Relaxed structures: V4SiSe8

Films of V4SiSe8 with (001) faces were cut to different thicknesses. Each has the bulk's composition, and bare surfaces. Indices refer to the conventional cell of the ordered crystal (F-43m). The in-plane lattice was held at the bulk's, and all atoms relaxed.

V4SiSe8 (F-43m), spin-polarized, relaxed in PBEsol:
{"group": "F-43m", "cell": {"a": 9.965}, "sites": [["Se", "16e", 0.1339, 0.1339, 0.6339], ["Se", "16e", 0.1356, 0.1356, 0.1356], ["Si", "4a", 0, 0, 0], ["V", "16e", 0.1015, 0.1015, 0.3985]]}

V4SiSe8 (F-43m), spin-polarized, relaxed in r2SCAN:
{"group": "F-43m", "cell": {"a": 10.127}, "sites": [["Se", "16e", 0.1316, 0.1316, 0.6316], ["Se", "16e", 0.1333, 0.1333, 0.1333], ["Si", "4a", 0, 0, 0], ["V", "16e", 0.1013, 0.1013, 0.3987]]}

The (001) surface of V4SiSe8 (F-43m), 5.0 Å film, spin-polarized, relaxed in PBEsol:
13
Lattice="7.0462 0 0 0 7.0462 0 0 0 15.7032" pbc="T T F"
Se 0 1.781 6.324
Se 0 5.265 6.324
Se 3.523 1.561 6.576
Se 3.523 5.485 6.576
V 1.471 0 7.03
V 5.576 0 7.03
Si 3.523 3.523 7.852
V 0 1.471 8.673
V 0 5.576 8.673
Se 1.561 3.523 9.128
Se 5.485 3.523 9.128
Se 1.781 0 9.379
Se 5.265 0 9.379

The (001) surface of V4SiSe8 (F-43m), 5.0 Å film, spin-polarized, relaxed in r2SCAN (doubtful):
13
Lattice="7.1603 0 0 0 7.1603 0 0 0 15.7032" pbc="T T F"
Se 0 1.639 6.342
Se 0 5.521 6.342
Se 3.58 1.749 6.427
Se 3.58 5.411 6.427
V 1.795 0 7.003
V 5.365 0 7.003
Si 3.58 3.58 7.852
V 0 1.795 8.7
V 0 5.365 8.7
Se 1.749 3.58 9.276
Se 5.411 3.58 9.276
Se 1.639 0 9.362
Se 5.521 0 9.362

The (001) surface of V4SiSe8 (F-43m), 10.0 Å film, spin-polarized, relaxed in PBEsol:
26
Lattice="7.0462 0 0 0 7.0462 0 0 0 20.6853" pbc="T T F"
Se 0 1.808 6.442
Se 0 5.238 6.442
Se 3.523 1.575 6.514
Se 3.523 5.471 6.514
V 1.469 0 6.997
V 5.577 0 6.997
Si 3.523 3.523 7.792
V 0 1.459 8.859
V 0 5.587 8.859
Se 1.605 3.523 9.178
Se 5.441 3.523 9.178
Se 1.839 0 9.313
Se 5.208 0 9.313
Se 3.523 1.685 11.373
Se 3.523 5.362 11.373
Se 0 1.918 11.507
Se 0 5.128 11.507
V 2.064 3.523 11.826
V 4.982 3.523 11.826
Si 0 0 12.894
V 3.523 2.054 13.688
V 3.523 4.992 13.688
Se 1.948 0 14.172
Se 5.098 0 14.172
Se 1.715 3.523 14.244
Se 5.331 3.523 14.244

The (001) surface of V4SiSe8 (F-43m), 10.0 Å film, spin-polarized, relaxed in r2SCAN (doubtful):
26
Lattice="7.1603 0 0 0 7.1603 0 0 0 20.6853" pbc="T T F"
Se 3.58 1.741 6.279
Se 3.58 5.419 6.279
Se 0 1.675 6.354
Se 0 5.485 6.354
V 1.764 0 6.885
V 5.396 0 6.885
Si 3.58 3.58 7.69
V 0 1.671 8.798
V 0 5.489 8.798
Se 1.716 3.58 9.115
Se 5.444 3.58 9.115
Se 1.805 0 9.2
Se 5.355 0 9.2
Se 3.58 1.775 11.486
Se 3.58 5.385 11.486
Se 0 1.864 11.57
Se 0 5.297 11.57
V 1.909 3.58 11.888
V 5.252 3.58 11.888
Si 0 0 12.996
V 3.58 1.816 13.8
V 3.58 5.344 13.8
Se 1.905 3.58 14.331
Se 5.255 3.58 14.331
Se 1.839 0 14.406
Se 5.322 0 14.406

The (001) surface of V4SiSe8 (F-43m), 14.9 Å film, spin-polarized, relaxed in PBEsol:
39
Lattice="7.0462 0 0 0 7.0462 0 0 0 25.6674" pbc="T T F"
Se 0 1.807 6.449
Se 0 5.239 6.449
Se 3.523 1.571 6.504
Se 3.523 5.475 6.504
V 1.47 0 7.001
V 5.576 0 7.001
Si 3.523 3.523 7.777
V 0 1.46 8.868
V 0 5.587 8.868
Se 1.621 3.523 9.177
Se 5.425 3.523 9.177
Se 1.847 0 9.316
Se 5.199 0 9.316
Se 3.523 1.633 11.513
Se 0 1.926 11.486
Se 0 5.12 11.486
Se 3.523 5.413 11.513
V 2.096 3.523 11.817
V 4.95 3.523 11.817
Si 0 0 12.834
V 3.523 2.096 13.85
V 3.523 4.95 13.85
Se 1.926 0 14.181
Se 5.12 0 14.181
Se 1.633 3.523 14.154
Se 5.413 3.523 14.154
Se 0 1.847 16.352
Se 0 5.199 16.352
Se 3.523 1.621 16.49
Se 3.523 5.425 16.49
V 1.46 0 16.799
V 5.587 0 16.799
Si 3.523 3.523 17.89
V 0 1.47 18.667
V 0 5.576 18.667
Se 1.807 0 19.219
Se 5.239 0 19.219
Se 1.571 3.523 19.163
Se 5.475 3.523 19.163

The (001) surface of V4SiSe8 (F-43m), 14.9 Å film, spin-polarized, relaxed in r2SCAN (doubtful):
39
Lattice="7.1603 0 0 0 7.1603 0 0 0 25.6674" pbc="T T F"
Se 3.58 1.735 6.225
Se 3.58 5.425 6.225
Se 0 1.678 6.333
Se 0 5.482 6.333
V 1.762 0 6.86
V 5.398 0 6.86
Si 3.58 3.58 7.625
V 0 1.692 8.781
V 0 5.468 8.781
Se 1.755 3.58 9.094
Se 5.405 3.58 9.094
Se 1.797 0 9.175
Se 5.363 0 9.175
Se 3.58 1.676 11.531
Se 0 1.941 11.503
Se 0 5.22 11.503
Se 3.58 5.484 11.531
V 2.138 3.58 11.796
V 5.022 3.58 11.796
Si 0 0 12.834
V 3.58 2.138 13.872
V 3.58 5.022 13.872
Se 1.676 3.58 14.136
Se 5.484 3.58 14.136
Se 1.941 0 14.165
Se 5.22 0 14.165
Se 0 1.797 16.492
Se 0 5.363 16.492
Se 3.58 1.755 16.573
Se 3.58 5.405 16.573
V 1.692 0 16.887
V 5.468 0 16.887
Si 3.58 3.58 18.042
V 0 1.762 18.808
V 0 5.398 18.808
Se 1.678 0 19.335
Se 5.482 0 19.335
Se 1.735 3.58 19.442
Se 5.425 3.58 19.442
